Relaxed structures from a DFT study of Cu on Ge's site at the 30° Shockley partial in Ge (Fd-3m)

They can include metastable forms and reference structures, such as a clean host or a free molecule. Learned potentials proposed many of the starting structures, and made any amorphous part.

The defect in the dipole's cell (CuGe575, charge -1), relaxed in r2SCAN:
576
Lattice="21.4749 -19.7064 0.976 20.3655 19.7064 -0.8394 0 0 16.0607" pbc="T T T"
Ge 12.51 9.431 -0.345
Ge 28.774 10.244 -0.274
Ge 17.224 6.151 -0.166
Ge 26.5 6.955 -0.181
Ge 19.523 9.421 -0.154
Ge 26.474 9.406 -0.195
Ge 14.847 10.253 -0.224
Ge 14.864 12.729 -0.209
Ge 21.948 2.859 -0.05
Ge 17.28 3.691 -0.094
Ge 24.253 3.681 -0.073
Ge 24.192 6.136 -0.133
Ge 19.547 6.962 -0.136
Ge 21.844 10.236 -0.147
Ge 21.848 12.695 -0.12
Ge 17.207 13.535 -0.136
Ge 24.165 13.512 -0.144
Ge 17.259 16 -0.061
Ge 24.202 15.97 -0.079
Ge 19.608 16.812 -0.031
Ge 19.75 -0.416 0.087
Ge 15.2 0.406 0.073
Ge 22.05 0.403 0.067
Ge 12.936 -0.43 0.154
Ge 12.969 -2.902 0.287
Ge 26.892 -2.871 0.266
Ge 29.313 -6.965 0.416
Ge 31.651 -3.62 0.427
Ge 10.747 -6.306 0.462
Ge 31.635 -6.102 0.51
Ge 10.74 -3.898 0.459
Ge 8.41 -7.029 0.586
Ge 6.139 -2.897 0.701
Ge 33.925 -2.626 0.72
Ge 6.203 -0.411 0.877
Ge 3.947 0.426 0.975
Ge 41.29 -0.424 1.113
Ge 39.005 0.414 1.157
Ge 4.233 2.885 1.202
Ge 6.603 3.687 1.281
Cu 34.279 -0.389 1.389
Ge 6.649 6.155 1.366
Ge 34.575 3.747 1.506
Ge 34.585 6.188 1.546
Ge 8.997 6.944 1.577
Ge 11.344 10.285 1.632
Ge 13.711 6.142 1.742
Ge 29.968 6.994 1.683
Ge 29.947 9.435 1.701
Ge 9.601 -0.655 1.795
Ge 11.436 2.811 1.752
Ge 32.31 2.86 1.757
Ge 13.756 3.674 1.83
Ge 27.675 6.142 1.813
Ge 16.039 6.968 1.824
Ge 16.023 9.436 1.796
Ge 18.354 10.247 1.847
Ge 25.315 10.224 1.821
Ge 25.312 12.674 1.843
Ge 18.461 2.864 1.938
Ge 25.429 2.86 1.934
Ge 20.775 3.681 1.944
Ge 27.725 3.687 1.875
Ge 20.715 6.138 1.882
Ge 23.029 6.953 1.874
Ge 23.002 9.409 1.857
Ge 18.364 12.71 1.873
Ge 20.694 13.522 1.896
Ge 25.564 0.403 2.027
Ge 20.744 15.982 1.968
Ge 23.07 16.805 1.953
Ge 16.289 -0.42 2.134
Ge 23.261 -0.419 2.063
Ge 30.158 -0.393 2.063
Ge 11.75 0.383 2.134
Ge 18.589 0.409 2.092
Ge 18.769 -16.818 2.19
Ge 21.087 -15.986 2.172
Ge 21.14 -13.527 2.249
Ge 21.068 -3.691 2.208
Ge 16.421 -2.877 2.225
Ge 23.382 -2.875 2.212
Ge 16.523 -12.693 2.308
Ge 23.465 -12.71 2.263
Ge 16.524 -10.242 2.334
Ge 23.48 -10.249 2.295
Ge 18.835 -9.422 2.293
Ge 25.807 -9.436 2.341
Ge 18.812 -6.967 2.278
Ge 25.795 -6.973 2.321
Ge 14.172 -6.168 2.347
Ge 21.124 -6.148 2.267
Ge 14.129 -3.713 2.292
Ge 28.085 -3.689 2.317
Ge 28.122 -6.153 2.398
Ge 9.581 -3.012 2.433
Ge 30.399 -2.833 2.37
Ge 30.492 -10.275 2.504
Ge 11.897 -9.467 2.46
Ge 11.882 -7.027 2.481
Ge 32.379 0.482 2.517
Ge 32.833 -6.931 2.551
Ge 7.255 -6.222 2.612
Ge 35.162 -6.076 2.729
Ge 7.276 -3.782 2.654
Ge 35.172 -3.567 2.74
Ge 7.579 0.374 2.801
Ge 37.56 -2.851 2.912
Ge 2.832 -0.428 2.976
Ge 0.55 0.418 3.033
Ge 37.781 -0.385 3.122
Ge 35.509 0.533 3.203
Ge 7.803 2.823 3.27
Ge 35.715 2.953 3.503
Ge 10.177 6.084 3.62
Ge 33.434 7.001 3.574
Ge 10.174 3.586 3.684
Ge 31.128 3.838 3.694
Ge 31.106 6.254 3.694
Ge 12.511 6.947 3.72
Ge 12.511 9.435 3.667
Ge 28.792 10.228 3.737
Ge 17.217 6.145 3.848
Ge 26.512 6.96 3.827
Ge 26.48 9.412 3.817
Ge 14.84 10.277 3.778
Ge 14.847 12.763 3.782
Ge 14.951 2.856 3.882
Ge 28.887 2.872 3.88
Ge 17.274 3.683 3.922
Ge 24.261 3.679 3.937
Ge 24.204 6.135 3.879
Ge 19.542 6.96 3.879
Ge 19.522 9.42 3.857
Ge 21.844 10.236 3.866
Ge 21.855 12.696 3.89
Ge 17.196 13.545 3.874
Ge 24.176 13.512 3.867
Ge 17.239 16.011 3.944
Ge 24.223 15.972 3.929
Ge 28.92 0.403 4.019
Ge 21.956 2.86 3.962
Ge 19.587 16.817 3.984
Ge 19.798 -0.414 4.089
Ge 26.65 -0.42 4.089
Ge 15.076 0.402 4.121
Ge 22.098 0.405 4.068
Ge 22.221 -16.817 4.17
Ge 17.654 -15.955 4.227
Ge 24.56 -15.988 4.194
Ge 17.594 -3.697 4.232
Ge 24.56 -3.697 4.245
Ge 19.896 -2.87 4.204
Ge 12.769 -0.456 4.232
Ge 17.681 -13.507 4.297
Ge 24.62 -13.526 4.274
Ge 19.992 -12.692 4.266
Ge 26.96 -12.714 4.34
Ge 19.997 -10.237 4.297
Ge 22.315 -9.423 4.299
Ge 15.344 -6.976 4.342
Ge 22.292 -6.966 4.285
Ge 17.649 -6.151 4.288
Ge 24.613 -6.155 4.311
Ge 12.971 -2.905 4.308
Ge 26.874 -2.87 4.282
Ge 13.068 -10.273 4.436
Ge 26.986 -10.244 4.363
Ge 15.366 -9.427 4.352
Ge 29.335 -6.944 4.433
Ge 29.325 -9.428 4.484
Ge 10.7 -6.178 4.485
Ge 31.671 -6.077 4.525
Ge 10.684 -3.714 4.49
Ge 31.685 -3.58 4.451
Ge 8.407 -7.029 4.601
Ge 6.184 -2.929 4.706
Ge 34.077 -2.806 4.821
Ge 6.402 -0.461 4.822
Ge 4.101 0.406 4.937
Ge 32.294 0.64 5.043
Ge 41.194 -0.417 5.145
Ge 38.894 0.429 5.204
Ge 4.257 2.876 5.204
Ge 34.464 -0.378 5.254
Ge 6.617 3.678 5.275
Ge 6.659 6.15 5.37
Ge 34.581 3.806 5.518
Ge 32.29 3 5.646
Ge 34.588 6.232 5.573
Ge 9.003 6.942 5.587
Ge 11.344 10.281 5.647
Ge 29.964 6.997 5.741
Ge 29.947 9.437 5.739
Ge 11.406 2.793 5.782
Ge 13.739 3.656 5.85
Ge 13.701 6.13 5.761
Ge 27.668 6.149 5.834
Ge 16.03 6.965 5.833
Ge 16.018 9.437 5.798
Ge 25.315 10.22 5.835
Ge 18.466 2.865 5.949
Ge 27.716 3.695 5.879
Ge 20.717 6.139 5.892
Ge 23.032 6.953 5.883
Ge 23.002 9.407 5.869
Ge 18.352 10.244 5.856
Ge 18.366 12.708 5.876
Ge 25.307 12.67 5.863
Ge 20.697 13.522 5.902
Ge 30.246 -0.371 5.976
Ge 25.421 2.863 5.957
Ge 20.778 3.682 5.956
Ge 20.75 15.983 5.969
Ge 23.08 16.808 5.955
Ge 16.327 -0.421 6.099
Ge 23.228 -0.419 6.114
Ge 18.617 0.41 6.074
Ge 25.52 0.407 6.091
Ge 18.752 -16.811 6.222
Ge 21.079 -15.985 6.195
Ge 21.065 -3.69 6.227
Ge 16.425 -2.878 6.231
Ge 23.375 -2.874 6.231
Ge 21.133 -13.525 6.266
Ge 16.533 -12.679 6.322
Ge 23.46 -12.703 6.282
Ge 23.481 -10.241 6.311
Ge 18.838 -9.416 6.311
Ge 18.81 -6.963 6.3
Ge 25.804 -6.961 6.334
Ge 21.122 -6.146 6.286
Ge 14.134 -3.716 6.312
Ge 28.102 -3.665 6.326
Ge 11.578 0.356 6.256
Ge 16.527 -10.232 6.351
Ge 11.898 -9.47 6.449
Ge 25.811 -9.427 6.358
Ge 11.886 -7.033 6.444
Ge 14.177 -6.171 6.355
Ge 28.136 -6.135 6.409
Ge 30.435 -2.809 6.391
Ge 30.494 -10.277 6.519
Ge 32.833 -6.937 6.576
Ge 7.248 -6.229 6.633
Ge 9.55 -3.004 6.582
Ge 7.255 -3.792 6.702
Ge 35.176 -6.135 6.782
Ge 35.21 -3.66 6.857
Ge 2.888 -0.424 6.921
Ge 7.397 0.41 6.922
Ge 37.577 -2.873 6.954
Ge 0.596 0.418 6.989
Ge 37.746 -0.405 7.226
Ge 9.533 -0.651 7.256
Ge 7.767 2.845 7.302
Ge 35.449 0.454 7.371
Ge 35.661 2.918 7.497
Ge 10.168 6.086 7.64
Ge 33.43 7.021 7.603
Ge 10.156 3.592 7.705
Ge 31.159 3.708 7.726
Ge 31.138 6.167 7.719
Ge 12.506 6.944 7.737
Ge 12.512 9.428 7.683
Ge 26.5 6.956 7.846
Ge 26.474 9.407 7.834
Ge 14.85 10.247 7.8
Ge 28.776 10.242 7.753
Ge 14.873 12.718 7.815
Ge 14.967 2.855 7.894
Ge 28.873 2.891 7.892
Ge 17.281 3.692 7.933
Ge 24.193 6.137 7.897
Ge 17.223 6.153 7.858
Ge 19.547 6.963 7.891
Ge 19.522 9.423 7.87
Ge 21.844 10.236 7.879
Ge 21.847 12.695 7.905
Ge 17.215 13.524 7.89
Ge 24.165 13.511 7.883
Ge 24.201 15.969 7.948
Ge 29.063 0.443 7.987
Ge 21.947 2.861 7.98
Ge 24.252 3.683 7.955
Ge 17.273 15.985 7.966
Ge 19.616 16.81 7.998
Ge 19.748 -0.415 8.119
Ge 26.76 -0.412 8.078
Ge 15.202 0.405 8.103
Ge 22.047 0.405 8.098
Ge 22.234 -16.818 8.179
Ge 24.573 -15.992 8.197
Ge 17.585 -3.692 8.25
Ge 19.887 -2.87 8.221
Ge 12.937 -0.431 8.184
Ge 17.616 -15.978 8.253
Ge 17.662 -13.521 8.317
Ge 24.626 -13.529 8.281
Ge 19.981 -12.703 8.284
Ge 26.967 -12.723 8.349
Ge 19.994 -10.244 8.313
Ge 22.314 -9.425 8.315
Ge 22.297 -6.965 8.299
Ge 17.638 -6.148 8.306
Ge 24.62 -6.15 8.325
Ge 24.567 -3.689 8.257
Ge 12.97 -2.903 8.317
Ge 26.89 -2.866 8.296
Ge 26.987 -10.251 8.376
Ge 15.36 -9.428 8.371
Ge 15.333 -6.978 8.362
Ge 29.328 -6.947 8.45
Ge 13.049 -10.242 8.461
Ge 29.324 -9.432 8.498
Ge 10.748 -6.308 8.493
Ge 31.663 -6.087 8.548
Ge 10.741 -3.9 8.49
Ge 31.664 -3.59 8.487
Ge 8.411 -7.031 8.615
Ge 6.14 -2.9 8.729
Ge 34.038 -2.826 8.88
Ge 6.204 -0.413 8.899
Ge 3.948 0.426 8.994
Ge 41.299 -0.425 9.133
Ge 39.018 0.419 9.188
Ge 4.234 2.884 9.231
Ge 6.603 3.686 9.309
Ge 34.272 -0.387 9.392
Ge 6.649 6.154 9.396
Ge 34.57 3.762 9.552
Ge 34.586 6.201 9.586
Ge 8.997 6.941 9.606
Ge 29.96 7.01 9.723
Ge 29.944 9.447 9.737
Ge 11.346 10.273 9.663
Ge 9.599 -0.655 9.822
Ge 11.436 2.81 9.782
Ge 32.266 2.99 9.776
Ge 13.712 6.139 9.771
Ge 27.669 6.151 9.847
Ge 16.026 9.429 9.824
Ge 13.756 3.672 9.86
Ge 27.717 3.697 9.907
Ge 20.714 6.141 9.911
Ge 16.04 6.964 9.851
Ge 23.029 6.955 9.904
Ge 23.001 9.41 9.886
Ge 18.357 10.24 9.875
Ge 25.315 10.224 9.851
Ge 18.37 12.701 9.902
Ge 25.311 12.675 9.873
Ge 20.698 13.518 9.925
Ge 18.461 2.867 9.968
Ge 25.423 2.865 9.967
Ge 20.775 3.683 9.975
Ge 20.749 15.977 9.999
Ge 23.074 16.804 9.982
Ge 23.253 -0.417 10.098
Ge 30.1 -0.392 10.075
Ge 18.589 0.411 10.124
Ge 25.553 0.408 10.064
Ge 18.767 -16.816 10.227
Ge 21.089 -15.986 10.203
Ge 21.066 -3.69 10.238
Ge 23.377 -2.873 10.242
Ge 16.289 -0.418 10.166
Ge 11.748 0.382 10.163
Ge 21.139 -13.528 10.279
Ge 16.526 -12.689 10.344
Ge 23.465 -12.709 10.293
Ge 23.48 -10.248 10.325
Ge 18.835 -9.421 10.324
Ge 18.811 -6.966 10.309
Ge 25.797 -6.969 10.35
Ge 21.123 -6.147 10.297
Ge 14.128 -3.712 10.323
Ge 28.084 -3.68 10.346
Ge 16.421 -2.875 10.256
Ge 16.524 -10.239 10.367
Ge 25.809 -9.433 10.372
Ge 14.172 -6.166 10.38
Ge 28.126 -6.146 10.43
Ge 30.406 -2.823 10.426
Ge 32.257 0.631 10.42
Ge 30.492 -10.279 10.536
Ge 11.897 -9.463 10.501
Ge 11.882 -7.024 10.518
Ge 9.581 -3.013 10.463
Ge 32.84 -6.946 10.591
Ge 7.255 -6.225 10.643
Ge 7.275 -3.784 10.684
Ge 35.19 -6.157 10.791
Ge 7.575 0.372 10.828
Ge 35.232 -3.69 10.869
Ge 37.606 -2.896 10.961
Ge 2.845 -0.429 10.997
Ge 0.567 0.414 11.054
Ge 37.902 -0.437 11.185
Ge 35.643 0.383 11.326
Ge 7.801 2.821 11.299
Ge 35.703 2.869 11.503
Ge 33.439 6.992 11.621
Ge 10.173 3.583 11.714
Ge 10.176 6.08 11.651
Ge 31.099 6.278 11.74
Ge 12.512 9.424 11.701
Ge 31.112 3.871 11.752
Ge 12.511 6.94 11.751
Ge 14.849 10.246 11.819
Ge 28.79 10.23 11.776
Ge 14.865 12.718 11.842
Ge 14.951 2.856 11.913
Ge 28.878 2.884 11.913
Ge 17.217 6.146 11.88
Ge 24.202 6.138 11.912
Ge 19.541 6.96 11.91
Ge 26.51 6.963 11.863
Ge 19.522 9.42 11.89
Ge 26.478 9.415 11.85
Ge 21.844 10.236 11.897
Ge 21.855 12.695 11.923
Ge 17.208 13.518 11.912
Ge 24.176 13.512 11.898
Ge 21.956 2.863 11.995
Ge 17.273 3.684 11.954
Ge 24.261 3.681 11.973
Ge 17.257 15.977 12.001
Ge 24.223 15.972 11.961
Ge 19.599 16.806 12.021
Ge 19.797 -0.412 12.122
Ge 26.651 -0.416 12.122
Ge 22.098 0.407 12.104
Ge 28.921 0.414 12.058
Ge 22.224 -16.819 12.201
Ge 24.562 -15.989 12.223
Ge 19.896 -2.869 12.235
Ge 15.075 0.403 12.152
Ge 17.636 -15.987 12.263
Ge 17.671 -13.529 12.329
Ge 24.621 -13.527 12.304
Ge 19.985 -12.705 12.297
Ge 19.992 -10.247 12.327
Ge 22.311 -9.429 12.329
Ge 22.29 -6.97 12.313
Ge 17.649 -6.151 12.319
Ge 24.611 -6.156 12.34
Ge 17.594 -3.696 12.263
Ge 24.555 -3.697 12.271
Ge 12.97 -2.903 12.339
Ge 26.868 -2.867 12.311
Ge 12.767 -0.455 12.263
Ge 26.959 -12.716 12.369
Ge 26.985 -10.246 12.393
Ge 15.367 -9.427 12.385
Ge 15.344 -6.975 12.374
Ge 13.071 -10.278 12.475
Ge 29.324 -9.432 12.514
Ge 29.333 -6.948 12.463
Ge 10.698 -6.174 12.519
Ge 10.681 -3.711 12.523
Ge 31.688 -3.595 12.496
Ge 8.406 -7.027 12.636
Ge 31.67 -6.09 12.558
Ge 6.184 -2.929 12.737
Ge 34.081 -2.845 12.874
Ge 6.401 -0.461 12.853
Ge 4.1 0.405 12.969
Ge 32.351 0.608 12.994
Ge 41.252 -0.429 13.18
Ge 38.98 0.415 13.24
Ge 4.256 2.874 13.235
Ge 34.507 -0.432 13.35
Ge 6.617 3.676 13.305
Ge 6.657 6.147 13.401
Ge 34.605 3.727 13.555
Ge 34.601 6.176 13.603
Ge 9.002 6.938 13.616
Ge 32.301 2.964 13.661
Ge 11.342 10.274 13.677
Ge 11.405 2.793 13.812
Ge 13.701 6.128 13.793
Ge 29.966 6.995 13.793
Ge 16.022 9.427 13.842
Ge 29.947 9.436 13.779
Ge 13.738 3.655 13.881
Ge 27.72 3.695 13.921
Ge 20.716 6.139 13.925
Ge 27.668 6.149 13.869
Ge 16.032 6.959 13.871
Ge 23.03 6.954 13.916
Ge 23 9.408 13.902
Ge 18.355 10.239 13.894
Ge 25.313 10.221 13.868
Ge 18.37 12.702 13.921
Ge 25.306 12.671 13.896
Ge 20.7 13.519 13.938
Ge 30.285 -0.378 13.983
Ge 18.465 2.866 13.981
Ge 25.425 2.862 13.992
Ge 20.777 3.683 13.988
Ge 20.754 15.978 14.009
Ge 23.082 16.808 13.99
Ge 16.325 -0.42 14.13
Ge 23.237 -0.419 14.146
Ge 18.615 0.41 14.106
Ge 25.532 0.406 14.131
Ge 21.081 -15.986 14.225
Ge 18.759 -16.819 14.253
Ge 21.134 -13.528 14.298
Ge 23.459 -12.705 14.312
Ge 23.479 -10.244 14.34
Ge 18.836 -9.423 14.341
Ge 18.81 -6.967 14.33
Ge 21.122 -6.149 14.316
Ge 14.134 -3.715 14.343
Ge 21.065 -3.691 14.257
Ge 28.09 -3.669 14.348
Ge 16.425 -2.877 14.262
Ge 23.377 -2.875 14.262
Ge 11.575 0.357 14.287
Ge 16.532 -12.694 14.354
Ge 16.526 -10.243 14.381
Ge 25.809 -9.43 14.388
Ge 25.801 -6.965 14.363
Ge 14.177 -6.17 14.386
Ge 28.13 -6.14 14.438
Ge 30.418 -2.822 14.42
Ge 30.491 -10.283 14.55
Ge 11.897 -9.47 14.481
Ge 11.885 -7.032 14.475
Ge 32.829 -6.948 14.612
Ge 9.548 -3.001 14.614
Ge 7.246 -6.227 14.666
Ge 7.253 -3.789 14.734
Ge 35.173 -6.149 14.813
Ge 35.181 -3.682 14.926
Ge 37.565 -2.883 14.98
Ge 2.897 -0.424 14.964
Ge 0.609 0.414 15.036
Ge 7.393 0.411 14.956
Ge 37.79 -0.413 15.212
Ge 9.53 -0.648 15.289
Ge 7.765 2.846 15.334
Ge 35.491 0.3 15.544
Ge 35.672 2.813 15.543
Ge 33.437 7 15.622
Ge 10.155 3.593 15.737
Ge 10.167 6.087 15.671
Ge 31.196 3.649 15.776
Ge 31.155 6.124 15.752
Ge 12.505 6.946 15.768
Ge 14.966 2.855 15.925
Ge 28.891 2.878 15.924
Ge 29.114 0.432 16.025
Ge 26.794 -0.416 16.108
Ge 22.234 -16.82 16.209
Ge 24.572 -15.994 16.228
Ge 17.601 -15.996 16.281
Ge 17.662 -13.536 16.348
Ge 24.624 -13.533 16.312
Ge 19.978 -12.709 16.315
Ge 19.993 -10.249 16.343
Ge 22.312 -9.428 16.346
Ge 22.297 -6.967 16.329
Ge 17.638 -6.151 16.335
Ge 17.586 -3.694 16.28
Ge 24.569 -3.69 16.287
Ge 19.888 -2.872 16.252
Ge 26.962 -12.73 16.378
Ge 26.981 -10.26 16.406
Ge 15.36 -9.433 16.399
Ge 15.332 -6.981 16.391
Ge 24.62 -6.151 16.355
Ge 13.052 -10.257 16.483
Ge 29.313 -9.443 16.526
